Relaxed surfaces of KBi4Ti12Sb8Sn2 (P6/mmm)

Miller indices refer to the conventional cell with roughly a = 5.7 Å, c = 23.1 Å. A slab's termination, or an adsorbate's site, needn't be the most stable one. Unless it was free, the lattice is the bulk crystal's, which may come from another functional.

A (10-11) slab (12 Bi, 3 K, 24 Sb, 6 Sn and 36 Ti atoms), relaxed in r2SCAN+rVV10:
81
Lattice="5.6961 0 0 2.848 23.6513 0 0 0 30.7461" pbc="T T F"
Bi 2.848 1.788 7.912
Sb 5.696 13.31 8.563
Ti 2.848 13.367 8.652
Sb 2.848 6.315 8.839
Ti 1.513 3.909 9.314
Ti 4.183 3.909 9.314
Bi 5.696 1.395 9.376
Sb 5.696 18.165 9.483
Ti 2.848 18.114 9.561
Sn 2.848 10.792 9.734
Ti 1.507 8.355 10.186
Ti 4.189 8.355 10.186
Sb 2.848 15.504 10.307
Sb 5.696 6.002 10.407
K 5.696 22.735 10.663
Ti 4.261 13.057 10.932
Ti 7.131 13.057 10.932
Sn 5.696 10.54 11.298
Bi 2.848 20.18 11.452
Ti 5.696 3.441 11.638
Sb 2.848 3.406 11.695
Ti 4.258 17.557 11.807
Ti 7.134 17.557 11.807
Sb 5.696 15.15 12.137
Ti 5.696 7.873 12.508
Sb 2.848 7.982 12.581
Bi 5.696 0.728 12.758
Bi 5.696 19.821 13.107
Sb 2.848 12.529 13.363
Ti 5.696 12.575 13.359
Sb 5.696 5.346 13.721
Ti 1.424 2.937 14.1
Ti 4.272 2.937 14.1
Sb 2.848 17.031 14.227
Ti 5.696 17.074 14.234
Bi 2.848 0.354 14.412
Sn 5.696 9.917 14.552
Ti 1.424 7.433 14.977
Ti 4.272 7.433 14.977
Sb 2.848 5.035 15.334
Sb 5.696 14.501 15.412
K 2.848 21.594 15.373
Ti 4.272 12.103 15.769
Ti 7.12 12.103 15.769
Sn 2.848 9.619 16.194
Bi 5.696 19.181 16.334
Ti 2.848 2.462 16.513
Sb 5.696 2.505 16.519
Ti 4.272 16.599 16.647
Ti 7.12 16.599 16.647
Sb 2.848 14.189 17.025
Ti 2.848 6.961 17.387
Sb 5.696 7.007 17.383
Bi 5.696 23.366 17.639
Bi 2.848 18.808 17.988
Sb 5.696 11.554 18.165
Ti 2.848 11.663 18.238
Sb 2.848 4.386 18.609
Ti 1.41 1.979 18.939
Ti 4.286 1.979 18.939
Ti 2.848 16.095 19.108
Sb 5.696 16.13 19.051
Bi 2.848 23.007 19.294
Sn 2.848 8.996 19.448
Ti 1.413 6.479 19.814
Ti 4.283 6.479 19.814
K 5.696 20.452 20.083
Sb 2.848 13.533 20.339
Sb 5.696 4.032 20.44
Ti 4.355 11.181 20.561
Ti 7.037 11.181 20.561
Sn 5.696 8.744 21.012
Ti 5.696 1.422 21.185
Sb 2.848 1.371 21.263
Ti 4.361 15.627 21.432
Ti 7.031 15.627 21.432
Bi 2.848 18.141 21.37
Sb 5.696 13.221 21.908
Ti 5.696 6.169 22.094
Sb 2.848 6.226 22.183
Bi 5.696 17.747 22.834

A (10-10) slab (12 Bi, 3 K, 24 Sb, 6 Sn and 36 Ti atoms), relaxed in r2SCAN+rVV10 with the first 36 atoms held:
81
Lattice="5.6961 0 0 0 23.1312 0 0 0 30.3588" pbc="T T F"
K 2.848 0 12.713
Ti 0 4.613 12.713
Sb 2.848 4.637 12.713
Ti 0 9.19 12.713
Sb 2.848 9.27 12.713
Ti 0 13.941 12.713
Sb 2.848 13.861 12.713
Ti 0 18.518 12.713
Sb 2.848 18.494 12.713
Bi 0 2.146 14.357
Sb 0 6.908 14.357
Sn 0 11.566 14.357
Sb 0 16.223 14.357
Bi 0 20.985 14.357
Ti 1.424 4.613 15.179
Ti 4.272 4.613 15.179
Ti 1.424 9.19 15.179
Ti 4.272 9.19 15.179
Ti 1.424 13.941 15.179
Ti 4.272 13.941 15.179
Ti 1.424 18.518 15.179
Ti 4.272 18.518 15.179
Bi 2.848 2.146 16.002
Sb 2.848 6.908 16.002
Sn 2.848 11.566 16.002
Sb 2.848 16.223 16.002
Bi 2.848 20.985 16.002
K 0 0 17.646
Sb 0 4.637 17.646
Ti 2.848 4.613 17.646
Ti 2.848 9.19 17.646
Sb 0 9.27 17.646
Sb 0 13.861 17.646
Ti 2.848 13.941 17.646
Sb 0 18.494 17.646
Ti 2.848 18.518 17.646
Sb 0 9.425 7.839
Sb 0 18.672 7.812
Ti 2.848 9.256 7.925
Ti 2.848 18.529 7.927
K 0 23.012 8.14
Sb 2.848 6.884 9.137
Sb 2.848 16.16 9.176
Bi 2.848 2.354 9.296
Bi 2.848 20.966 9.364
Sn 2.848 11.619 9.483
Ti 1.441 9.185 10.216
Ti 4.255 9.185 10.216
Ti 1.44 18.501 10.228
Ti 4.256 18.501 10.228
Ti 1.502 4.68 10.317
Ti 4.194 4.68 10.317
Ti 1.49 13.947 10.321
Ti 4.206 13.947 10.321
Bi 0 2.214 10.887
Sb 0 6.91 11.01
Sn 0 11.575 11.034
Sb 0 16.202 10.995
Bi 0 20.959 11.073
Bi 2.848 2.145 19.348
Sn 2.848 11.558 19.326
Sb 2.848 16.226 19.349
Sb 2.848 6.931 19.362
Bi 2.848 20.951 19.498
Ti 1.358 9.185 20.039
Ti 4.338 9.185 20.039
Ti 1.345 18.467 20.039
Ti 4.352 18.467 20.039
Ti 1.411 4.631 20.129
Ti 4.285 4.631 20.129
Ti 1.408 13.95 20.144
Ti 4.288 13.95 20.144
Sn 0 11.516 20.876
Bi 0 2.136 21.028
Bi 0 20.821 21.024
Sb 0 6.967 21.182
Sb 0 16.253 21.215
Ti 0 4.6 22.429
Ti 0 13.881 22.437
Sb 2.848 4.47 22.522
Sb 2.848 13.705 22.519

A (10-12) slab (12 Bi, 3 K, 24 Sb, 6 Sn and 36 Ti atoms), relaxed in r2SCAN+rVV10 with the first 54 atoms held:
81
Lattice="5.6961 0 0 0 25.1473 0 0 0 33.5381" pbc="T T F"
Bi 0 24.541 12.317
Sb 0 17.011 12.681
Ti 2.848 17.034 12.691
Sn 0 9.348 12.988
Ti 1.424 11.856 13.164
Ti 4.272 11.856 13.164
Sb 2.848 14.278 13.303
Ti 0 6.518 13.568
Sb 2.848 6.592 13.6
Bi 2.848 23.896 13.83
Ti 1.424 1.34 14.041
Ti 4.272 1.34 14.041
Sb 0 3.774 14.185
K 0 21.277 14.5
Sb 0 13.632 14.815
Ti 1.424 16.066 14.959
Ti 4.272 16.066 14.959
Bi 2.848 18.657 15.171
Sb 2.848 10.814 15.401
Ti 0 10.888 15.432
Sb 2.848 3.129 15.698
Ti 1.424 5.55 15.837
Ti 4.272 5.55 15.837
Sn 0 8.058 16.013
Sb 0 0.395 16.32
Ti 2.848 0.373 16.31
Bi 0 18.012 16.683
Bi 2.848 22.606 16.855
Ti 0 15.098 17.228
Sb 2.848 15.076 17.219
Sn 2.848 7.413 17.525
Ti 1.424 9.92 17.701
Ti 4.272 9.92 17.701
Sb 0 12.342 17.84
Ti 2.848 4.583 18.106
Sb 0 4.656 18.137
Bi 0 21.961 18.367
Ti 1.424 24.552 18.579
Ti 4.272 24.552 18.579
Sb 2.848 1.838 18.723
K 2.848 19.341 19.038
Sb 2.848 11.697 19.353
Ti 1.424 14.131 19.497
Ti 4.272 14.131 19.497
Bi 0 16.722 19.708
Sb 0 8.879 19.938
Ti 2.848 8.953 19.97
Sb 0 1.193 20.235
Ti 1.424 3.615 20.375
Ti 4.272 3.615 20.375
Sn 2.848 6.123 20.55
Ti 0 23.585 20.848
Sb 2.848 23.607 20.857
Bi 2.848 16.077 21.221
Bi 2.848 1.776 7.617
Bi 0 0.985 8.925
Ti 2.848 8.488 9.184
Sb 0 8.688 9.195
Sb 2.848 5.846 9.351
Ti 1.51 3.371 9.602
Ti 4.186 3.371 9.602
K 2.848 24.275 10.122
Sb 0 5.107 11.136
Ti 1.443 7.504 11.267
Ti 4.253 7.504 11.267
Sn 2.848 10.028 11.554
Ti 0 2.297 11.736
Sb 2.848 2.396 11.816
Sb 0 13.164 21.731
Ti 2.848 13.163 21.769
Sn 0 5.453 21.989
Ti 1.408 7.98 22.271
Ti 4.288 7.98 22.271
Sb 2.848 10.383 22.419
Ti 1.344 12.173 23.927
Ti 4.352 12.173 23.927
Sb 0 9.679 24.155
Sb 2.848 6.817 24.356
Ti 0 7.023 24.356
Bi 2.848 14.703 24.383
Bi 0 13.927 25.743

A (20-23) slab (20 Bi, 5 K, 40 Sb, 10 Sn and 60 Ti atoms), relaxed in r2SCAN+rVV10 with the first 92 atoms held:
135
Lattice="5.6961 0 0 2.848 48.5717 0 0 0 32.2626" pbc="T T F"
Sb 2.848 14.951 12.069
Sb 2.848 36.736 12.132
Sn 5.696 10.014 12.216
Ti 1.424 12.527 12.157
Ti 4.272 12.527 12.157
Ti 5.696 36.813 12.157
Bi 5.696 0.04 12.478
K 5.696 22.031 12.607
Sn 5.696 34.049 12.999
Sb 2.848 7.327 13.083
Ti 5.696 7.25 13.058
Sb 2.848 29.112 13.146
Ti 4.272 31.536 13.058
Ti 7.12 31.536 13.058
Bi 2.848 19.486 13.52
Sb 2.848 41.149 13.544
Sb 5.696 14.45 13.635
Ti 1.424 16.886 13.551
Ti 4.272 16.886 13.551
Ti 5.696 41.172 13.551
Sb 5.696 4.576 13.929
Ti 1.424 2.139 14.013
Ti 4.272 2.139 14.013
Ti 2.848 26.425 14.013
Sb 5.696 26.448 14.02
Bi 5.696 48.111 14.045
Sb 5.696 38.485 14.418
Sb 2.848 11.699 14.481
Ti 5.696 11.775 14.506
Ti 4.272 36.061 14.506
Ti 7.12 36.061 14.506
Sn 2.848 33.548 14.565
Bi 2.848 23.575 14.828
K 2.848 45.566 14.957
Bi 5.696 18.985 15.086
Sn 5.696 9.012 15.348
Ti 1.424 6.499 15.408
Ti 4.272 6.499 15.408
Ti 2.848 30.785 15.408
Sb 5.696 30.861 15.432
Sb 2.848 4.075 15.495
Sb 2.848 16.112 15.893
Ti 5.696 16.135 15.9
Ti 4.272 40.421 15.9
Ti 7.12 40.421 15.9
Bi 5.696 43.02 15.869
Sb 2.848 37.984 15.984
Sb 2.848 28.11 16.278
Ti 2.848 1.388 16.362
Sb 5.696 1.411 16.37
Bi 5.696 23.074 16.394
Ti 4.272 25.674 16.362
Ti 7.12 25.674 16.362
Sb 5.696 13.448 16.767
Sb 5.696 35.233 16.831
Sn 2.848 8.511 16.914
Ti 1.424 11.024 16.855
Ti 4.272 11.024 16.855
Ti 2.848 35.31 16.855
Bi 5.696 47.109 17.177
K 2.848 20.528 17.306
Bi 2.848 42.519 17.435
Sn 2.848 32.546 17.697
Ti 2.848 5.747 17.757
Sb 5.696 5.824 17.781
Sb 5.696 27.609 17.844
Ti 4.272 30.033 17.757
Ti 7.12 30.033 17.757
Ti 1.424 15.383 18.25
Ti 4.272 15.383 18.25
Bi 5.696 17.983 18.218
Sb 5.696 39.646 18.242
Ti 2.848 39.669 18.25
Sb 2.848 12.947 18.333
Sb 2.848 3.073 18.628
Ti 1.424 0.636 18.711
Ti 4.272 0.636 18.711
Sb 2.848 24.945 18.719
Ti 5.696 24.922 18.711
Bi 2.848 46.608 18.743
Sb 2.848 36.982 19.117
Sb 5.696 10.196 19.18
Ti 2.848 10.272 19.204
Ti 4.272 34.558 19.204
Ti 7.12 34.558 19.204
Sn 5.696 32.045 19.264
K 5.696 44.063 19.655
Bi 2.848 17.482 19.784
Sn 2.848 7.509 20.047
Ti 1.424 4.996 20.106
Ti 4.272 4.996 20.106
Sb 5.696 2.572 20.194
Bi 2.848 1.961 7.576
Ti 2.848 8.788 8.489
Sb 5.696 9.015 8.51
Sb 2.848 6.18 8.912
Bi 5.696 1.297 8.964
Ti 1.51 3.739 9.399
Ti 4.186 3.739 9.399
Sb 5.696 13.13 9.846
Ti 2.848 13.209 9.963
Bi 5.696 25.247 10.113
K 5.696 48.14 10.325
Ti 1.438 8.014 10.68
Ti 4.258 8.014 10.68
Sn 2.848 10.515 10.687
Sb 5.696 5.618 10.755
Ti 5.696 32.264 10.847
Sb 2.848 32.467 10.849
Sb 5.696 17.682 11.276
Sb 5.696 29.654 11.336
Ti 2.848 17.631 11.396
Bi 2.848 24.667 11.505
Ti 5.696 2.877 11.631
Sb 2.848 2.984 11.7
Ti 4.348 27.189 11.758
Ti 7.044 27.189 11.758
Ti 4.35 38.903 20.528
Ti 7.042 38.903 20.528
Ti 2.848 14.608 20.612
Sb 5.696 14.671 20.58
Sb 5.696 36.461 20.663
Bi 2.848 41.421 20.744
Ti 2.848 48.489 20.866
Sb 5.696 48.331 20.959
Sn 5.696 7.07 21.38
Ti 1.345 9.529 21.49
Ti 4.351 9.529 21.49
Sb 2.848 11.9 21.518
Bi 5.696 40.878 22.126
Ti 1.34 13.852 22.86
Ti 4.356 13.852 22.86
Sb 5.696 11.407 23.03
Bi 2.848 16.405 23.043
Bi 5.696 15.799 24.467

A (20-23) slab (20 Bi, 5 K, 40 Sb, 10 Sn and 60 Ti atoms), relaxed in r2SCAN+rVV10 with the first 94 atoms held:
135
Lattice="5.6961 0 0 2.848 48.5717 0 0 0 32.2626" pbc="T T F"
Sb 2.848 14.951 12.069
Sb 2.848 36.736 12.132
Sn 5.696 10.014 12.216
Ti 1.424 12.527 12.157
Ti 4.272 12.527 12.157
Ti 5.696 36.813 12.157
Bi 5.696 0.04 12.478
K 5.696 22.031 12.607
Sn 5.696 34.049 12.999
Sb 2.848 7.327 13.083
Ti 5.696 7.25 13.058
Sb 2.848 29.112 13.146
Ti 4.272 31.536 13.058
Ti 7.12 31.536 13.058
Bi 2.848 19.486 13.52
Sb 2.848 41.149 13.544
Sb 5.696 14.45 13.635
Ti 1.424 16.886 13.551
Ti 4.272 16.886 13.551
Ti 5.696 41.172 13.551
Sb 5.696 4.576 13.929
Ti 1.424 2.139 14.013
Ti 4.272 2.139 14.013
Ti 2.848 26.425 14.013
Sb 5.696 26.448 14.02
Bi 5.696 48.111 14.045
Sb 5.696 38.485 14.418
Sb 2.848 11.699 14.481
Ti 5.696 11.775 14.506
Ti 4.272 36.061 14.506
Ti 7.12 36.061 14.506
Sn 2.848 33.548 14.565
Bi 2.848 23.575 14.828
K 2.848 45.566 14.957
Bi 5.696 18.985 15.086
Sn 5.696 9.012 15.348
Ti 1.424 6.499 15.408
Ti 4.272 6.499 15.408
Ti 2.848 30.785 15.408
Sb 5.696 30.861 15.432
Sb 2.848 4.075 15.495
Sb 2.848 16.112 15.893
Ti 5.696 16.135 15.9
Ti 4.272 40.421 15.9
Ti 7.12 40.421 15.9
Bi 5.696 43.02 15.869
Sb 2.848 37.984 15.984
Sb 2.848 28.11 16.278
Ti 2.848 1.388 16.362
Sb 5.696 1.411 16.37
Bi 5.696 23.074 16.394
Ti 4.272 25.674 16.362
Ti 7.12 25.674 16.362
Sb 5.696 13.448 16.767
Sb 5.696 35.233 16.831
Sn 2.848 8.511 16.914
Ti 1.424 11.024 16.855
Ti 4.272 11.024 16.855
Ti 2.848 35.31 16.855
Bi 5.696 47.109 17.177
K 2.848 20.528 17.306
Bi 2.848 42.519 17.435
Sn 2.848 32.546 17.697
Ti 2.848 5.747 17.757
Sb 5.696 5.824 17.781
Sb 5.696 27.609 17.844
Ti 4.272 30.033 17.757
Ti 7.12 30.033 17.757
Ti 1.424 15.383 18.25
Ti 4.272 15.383 18.25
Bi 5.696 17.983 18.218
Sb 5.696 39.646 18.242
Ti 2.848 39.669 18.25
Sb 2.848 12.947 18.333
Sb 2.848 3.073 18.628
Ti 1.424 0.636 18.711
Ti 4.272 0.636 18.711
Sb 2.848 24.945 18.719
Ti 5.696 24.922 18.711
Bi 2.848 46.608 18.743
Sb 2.848 36.982 19.117
Sb 5.696 10.196 19.18
Ti 2.848 10.272 19.204
Ti 4.272 34.558 19.204
Ti 7.12 34.558 19.204
Sn 5.696 32.045 19.264
K 5.696 44.063 19.655
Bi 2.848 17.482 19.784
Sn 2.848 7.509 20.047
Ti 1.424 4.996 20.106
Ti 4.272 4.996 20.106
Ti 5.696 29.282 20.106
Sb 2.848 29.358 20.13
Sb 5.696 2.572 20.194
Bi 2.848 1.987 7.579
Bi 5.696 1.34 8.975
Sb 2.848 6.217 9.135
Ti 1.518 3.785 9.383
Ti 4.178 3.785 9.383
Sb 5.696 13.191 9.864
Ti 2.848 13.195 9.969
Bi 5.696 25.229 10.128
K 5.696 48.122 10.308
Sn 2.848 10.479 10.64
Sb 5.696 5.64 10.792
Ti 1.504 8.007 10.774
Ti 4.192 8.007 10.774
Sb 5.696 17.669 11.27
Ti 2.848 17.631 11.395
Bi 2.848 24.682 11.518
Ti 5.696 2.904 11.627
Sb 5.696 29.644 11.575
Sb 2.848 2.962 11.685
Ti 4.353 27.201 11.733
Ti 7.039 27.201 11.733
Ti 4.352 38.893 20.53
Ti 7.04 38.893 20.53
Ti 2.848 14.602 20.61
Sb 5.696 14.661 20.577
Sb 5.696 36.451 20.687
Bi 2.848 41.412 20.744
Ti 2.848 48.463 20.869
Sb 5.696 48.421 20.989
Ti 1.348 9.52 21.483
Ti 4.348 9.52 21.483
Sb 2.848 11.891 21.519
Sn 5.696 7.048 21.621
Bi 5.696 40.866 22.134
Ti 5.696 4.331 22.293
Sb 2.848 4.328 22.398
Ti 1.339 13.843 22.859
Ti 4.357 13.843 22.859
Sb 5.696 11.399 23.039
Bi 2.848 16.397 23.039
Bi 5.696 15.787 24.472

A (20-21) slab (20 Bi, 5 K, 40 Sb, 10 Sn and 60 Ti atoms), relaxed in r2SCAN+rVV10 with the first 60 atoms held:
135
Lattice="5.6961 0 0 2.848 46.5246 0 0 0 29.3957" pbc="T T F"
Sb 2.848 38.958 12.118
Ti 5.696 8.615 12.19
Sb 2.848 8.695 12.198
Ti 4.272 31.878 12.19
Ti 7.12 31.878 12.19
Bi 5.696 24.786 12.261
Bi 2.848 43.693 12.623
Sb 2.848 13.26 12.685
Ti 5.696 13.339 12.694
Ti 4.272 36.602 12.694
Ti 7.12 36.602 12.694
Sb 5.696 29.521 12.765
Bi 5.696 1.437 13.078
Sb 2.848 17.867 13.176
Ti 5.696 17.891 13.179
Ti 4.272 41.153 13.179
Ti 7.12 41.153 13.179
Sn 5.696 34.153 13.259
Sb 5.696 6.172 13.583
K 2.848 22.478 13.668
Sb 5.696 38.784 13.753
Sn 5.696 10.803 14.077
Ti 1.424 3.802 14.157
Ti 4.272 3.802 14.157
Sb 2.848 27.089 14.16
Ti 5.696 27.065 14.157
Bi 5.696 43.519 14.258
Ti 1.424 8.354 14.642
Ti 4.272 8.354 14.642
Sb 5.696 15.434 14.571
Ti 5.696 31.616 14.642
Bi 2.848 1.263 14.713
Sb 2.848 31.696 14.651
Ti 1.424 13.078 15.146
Ti 4.272 13.078 15.146
Bi 5.696 20.169 15.075
Sb 2.848 36.261 15.138
Ti 5.696 36.34 15.146
Sb 2.848 5.997 15.218
Bi 5.696 24.438 15.531
Ti 1.424 17.629 15.631
Ti 4.272 17.629 15.631
Sb 2.848 40.868 15.629
Ti 5.696 40.892 15.631
Sn 2.848 10.629 15.712
Sb 5.696 29.172 16.036
K 2.848 45.479 16.121
Sb 2.848 15.26 16.206
Sn 5.696 33.804 16.529
Ti 2.848 3.541 16.61
Sb 5.696 3.565 16.612
Ti 4.272 26.803 16.61
Ti 7.12 26.803 16.61
Bi 2.848 19.995 16.711
Sb 5.696 38.435 17.023
Ti 2.848 8.092 17.095
Sb 5.696 8.172 17.104
Ti 4.272 31.355 17.095
Ti 7.12 31.355 17.095
Bi 2.848 24.263 17.166
Sb 5.696 13.686 7.836
Ti 2.848 13.748 7.917
Bi 2.848 2.085 8.158
Sb 5.696 18.572 8.34
Ti 2.848 18.523 8.432
Sb 2.848 6.707 8.679
K 5.696 22.933 9.092
Sn 2.848 11.267 9.181
Ti 1.507 4.34 9.331
Ti 4.189 4.34 9.331
Sb 5.696 27.442 9.291
Sb 2.848 15.995 9.409
Ti 2.848 27.462 9.385
Bi 5.696 1.83 9.646
Ti 1.498 8.873 9.807
Ti 4.198 8.873 9.807
Sb 5.696 32.328 9.837
Ti 2.848 32.208 9.874
Bi 2.848 20.732 10.14
Sb 5.696 6.54 10.239
Ti 1.436 13.615 10.221
Ti 4.26 13.615 10.221
Sb 5.696 36.736 10.311
Ti 2.848 36.833 10.4
Bi 2.848 24.937 10.571
Ti 1.438 18.161 10.721
Ti 4.258 18.161 10.721
Sn 5.696 11.147 10.762
Sb 5.696 41.47 10.788
Sb 2.848 29.721 10.866
Ti 2.848 41.446 10.912
K 5.696 46.005 11.217
Sb 5.696 15.796 11.256
Sn 2.848 34.337 11.626
Sb 2.848 4.04 11.736
Ti 5.696 4.075 11.685
Ti 4.264 27.329 11.699
Ti 7.128 27.329 11.699
Bi 5.696 20.51 11.827
Ti 4.205 36.093 17.52
Ti 7.187 36.093 17.52
Sb 5.696 12.748 17.565
Ti 2.848 12.833 17.638
Bi 5.696 43.115 17.73
Sb 2.848 28.971 17.929
Ti 4.193 40.595 18.017
Ti 7.199 40.595 18.017
Ti 2.848 17.356 18.106
Sb 5.696 17.394 18.051
Sn 2.848 33.697 18.145
Bi 2.848 0.932 18.177
Sb 2.848 5.656 18.556
K 5.696 21.965 18.59
Sb 2.848 38.24 18.657
Ti 2.848 26.451 18.905
Ti 1.344 3.324 19.006
Ti 4.352 3.324 19.006
Sn 2.848 10.28 19.017
Sb 5.696 26.4 18.993
Bi 2.848 42.849 19.209
Ti 2.848 31.22 19.405
Ti 1.349 7.842 19.485
Ti 4.347 7.842 19.485
Sb 5.696 31.284 19.485
Sb 2.848 14.905 19.571
Bi 5.696 0.872 19.692
Ti 1.338 12.568 19.983
Ti 4.358 12.568 19.983
Sb 5.696 5.5 20.137
Bi 2.848 19.62 20.13
Sn 5.696 10.135 20.372
Ti 1.339 17.112 20.455
Ti 4.357 17.112 20.455
Sb 5.696 14.737 21.108
Bi 5.696 19.374 21.618

A (20-21) slab (20 Bi, 5 K, 40 Sb, 10 Sn and 60 Ti atoms), relaxed in r2SCAN+rVV10 with the first 69 atoms held:
135
Lattice="5.6961 0 0 2.848 46.5246 0 0 0 30.3762" pbc="T T F"
Bi 2.848 43.693 12.23
Sb 2.848 13.26 12.292
Ti 5.696 13.339 12.301
Ti 4.272 36.602 12.301
Ti 7.12 36.602 12.301
Sb 5.696 29.521 12.372
Bi 5.696 1.437 12.685
Sb 2.848 17.867 12.783
Ti 5.696 17.891 12.786
Ti 4.272 41.153 12.786
Ti 7.12 41.153 12.786
Sn 5.696 34.153 12.866
Sb 5.696 6.172 13.19
K 2.848 22.478 13.275
Sb 5.696 38.784 13.36
Sn 5.696 10.803 13.684
Ti 1.424 3.802 13.764
Ti 4.272 3.802 13.764
Sb 2.848 27.089 13.767
Ti 5.696 27.065 13.764
Bi 5.696 43.519 13.865
Ti 1.424 8.354 14.249
Ti 4.272 8.354 14.249
Sb 5.696 15.434 14.178
Ti 5.696 31.616 14.249
Bi 2.848 1.263 14.32
Sb 2.848 31.696 14.258
Bi 5.696 20.169 14.683
Sb 2.848 36.261 14.745
Sb 2.848 5.997 14.825
Ti 1.424 13.078 14.753
Ti 4.272 13.078 14.753
Ti 5.696 36.34 14.753
Bi 5.696 24.438 15.138
Ti 1.424 17.629 15.239
Ti 4.272 17.629 15.239
Sb 2.848 40.868 15.236
Ti 5.696 40.892 15.239
Sn 2.848 10.629 15.319
Sb 5.696 29.172 15.643
K 2.848 45.479 15.728
Sb 2.848 15.26 15.813
Sn 5.696 33.804 16.136
Ti 2.848 3.541 16.217
Sb 5.696 3.565 16.219
Ti 4.272 26.803 16.217
Ti 7.12 26.803 16.217
Bi 2.848 19.995 16.318
Sb 5.696 38.435 16.63
Ti 2.848 8.092 16.702
Sb 5.696 8.172 16.711
Ti 4.272 31.355 16.702
Ti 7.12 31.355 16.702
Bi 2.848 24.263 16.773
Bi 5.696 43.17 17.135
Sb 5.696 12.737 17.197
Ti 2.848 12.816 17.206
Ti 4.272 36.079 17.206
Ti 7.12 36.079 17.206
Sb 2.848 28.998 17.278
Bi 2.848 0.914 17.59
Sb 5.696 17.344 17.689
Ti 2.848 17.368 17.691
Ti 4.272 40.63 17.691
Ti 7.12 40.63 17.691
Sn 2.848 33.629 17.771
Sb 2.848 5.649 18.095
K 5.696 21.955 18.18
Sb 2.848 38.261 18.265
Bi 2.848 2.081 7.759
Sb 2.848 6.704 8.278
K 5.696 22.95 8.771
Ti 1.51 4.333 8.937
Ti 4.186 4.333 8.937
Sn 2.848 11.296 9.026
Bi 5.696 1.828 9.245
Sb 2.848 15.92 9.214
Ti 1.508 8.864 9.416
Ti 4.188 8.864 9.416
Bi 2.848 20.492 9.636
Sb 5.696 6.53 9.839
Ti 1.503 13.591 9.91
Ti 4.193 13.591 9.91
Bi 2.848 25.161 10.154
Sn 5.696 11.154 10.377
Ti 1.506 18.073 10.381
Ti 4.19 18.073 10.381
Sb 2.848 29.729 10.73
Sb 5.696 15.766 10.866
K 5.696 46.158 10.888
Bi 5.696 20.446 11.24
Sb 2.848 4.042 11.343
Ti 5.696 4.077 11.289
Ti 4.197 27.378 11.377
Ti 7.195 27.378 11.377
Sn 2.848 34.308 11.479
Bi 5.696 24.876 11.709
Ti 5.696 8.601 11.763
Sb 2.848 8.687 11.834
Sb 2.848 38.957 11.751
Ti 4.195 31.868 11.871
Ti 7.197 31.868 11.871
Ti 2.848 26.51 18.486
Sn 2.848 10.281 18.592
Sb 5.696 26.493 18.607
Ti 1.412 3.281 18.668
Ti 4.284 3.281 18.668
Bi 2.848 43.006 18.875
Ti 2.848 31.12 18.995
Sb 2.848 14.921 19.134
Sb 5.696 31.2 19.09
Ti 1.416 7.814 19.165
Ti 4.28 7.814 19.165
Bi 5.696 0.672 19.253
Ti 2.848 35.822 19.497
Bi 2.848 19.676 19.598
Sb 5.696 35.738 19.574
Ti 1.417 12.575 19.675
Ti 4.279 12.575 19.675
Sb 5.696 5.432 19.998
Ti 2.848 40.423 19.975
Ti 1.412 17.136 20.149
Ti 4.284 17.136 20.149
Sb 5.696 40.414 20.073
Sn 5.696 10.115 20.167
Ti 5.696 2.89 20.945
Sb 2.848 2.857 21.019
Sb 5.696 14.736 20.988
Bi 5.696 19.549 21.275
Ti 5.696 7.674 21.484
Sb 2.848 7.795 21.552
Sb 2.848 12.092 22.014
Ti 5.696 12.227 21.968
Sb 2.848 17.029 22.539
Ti 5.696 17.023 22.451

A (10-10) slab (12 Bi, 3 K, 24 Sb, 6 Sn and 36 Ti atoms), relaxed in r2SCAN+rVV10 with the first 27 atoms held:
81
Lattice="5.6961 0 0 0 23.1312 0 0 0 28.7145" pbc="T T F"
K 2.848 0 12.713
Ti 0 4.613 12.713
Sb 2.848 4.637 12.713
Ti 0 9.19 12.713
Sb 2.848 9.27 12.713
Ti 0 13.941 12.713
Sb 2.848 13.861 12.713
Ti 0 18.518 12.713
Sb 2.848 18.494 12.713
Bi 0 2.146 14.357
Sb 0 6.908 14.357
Sn 0 11.566 14.357
Sb 0 16.223 14.357
Bi 0 20.985 14.357
Ti 1.424 4.613 15.179
Ti 4.272 4.613 15.179
Ti 1.424 9.19 15.179
Ti 4.272 9.19 15.179
Ti 1.424 13.941 15.179
Ti 4.272 13.941 15.179
Ti 1.424 18.518 15.179
Ti 4.272 18.518 15.179
Bi 2.848 2.146 16.002
Sb 2.848 6.908 16.002
Sn 2.848 11.566 16.002
Sb 2.848 16.223 16.002
Bi 2.848 20.985 16.002
Sb 0 4.434 7.828
Sb 0 18.697 7.828
Ti 2.848 4.476 7.926
Ti 2.848 9.283 7.913
Sb 0 9.415 7.853
Sb 0 13.717 7.853
Ti 2.848 13.848 7.913
Ti 2.848 18.655 7.926
K 0 0 8.122
Sb 2.848 6.895 9.152
Sb 2.848 16.236 9.152
Bi 2.848 2.103 9.393
Bi 2.848 21.029 9.393
Sn 2.848 11.566 9.486
Ti 1.439 4.603 10.236
Ti 4.257 4.603 10.236
Ti 1.431 9.174 10.232
Ti 4.265 9.174 10.232
Ti 1.431 13.957 10.232
Ti 4.265 13.957 10.232
Ti 1.439 18.528 10.236
Ti 4.257 18.528 10.236
Sb 0 6.898 11.018
Sb 0 16.233 11.018
Bi 0 2.151 11.092
Sn 0 11.566 11.065
Bi 0 20.98 11.092
Sb 0 4.587 17.617
Sb 0 9.268 17.617
Sb 0 13.863 17.617
Sb 0 18.545 17.617
Ti 2.848 4.626 17.672
Ti 2.848 9.174 17.676
Ti 2.848 13.958 17.676
Ti 2.848 18.506 17.672
K 0 0 17.804
Sn 2.848 11.566 19.323
Sb 2.848 6.915 19.371
Sb 2.848 16.217 19.371
Bi 2.848 2.179 19.482
Bi 2.848 20.952 19.482
Ti 1.336 4.64 20.042
Ti 4.36 4.64 20.042
Ti 1.341 9.191 20.04
Ti 4.355 9.191 20.04
Ti 1.341 13.941 20.04
Ti 4.355 13.941 20.04
Ti 1.336 18.491 20.042
Ti 4.36 18.491 20.042
Sn 0 11.566 20.678
Sb 0 6.926 20.943
Sb 0 16.205 20.943
Bi 0 2.279 21.004
Bi 0 20.852 21.004
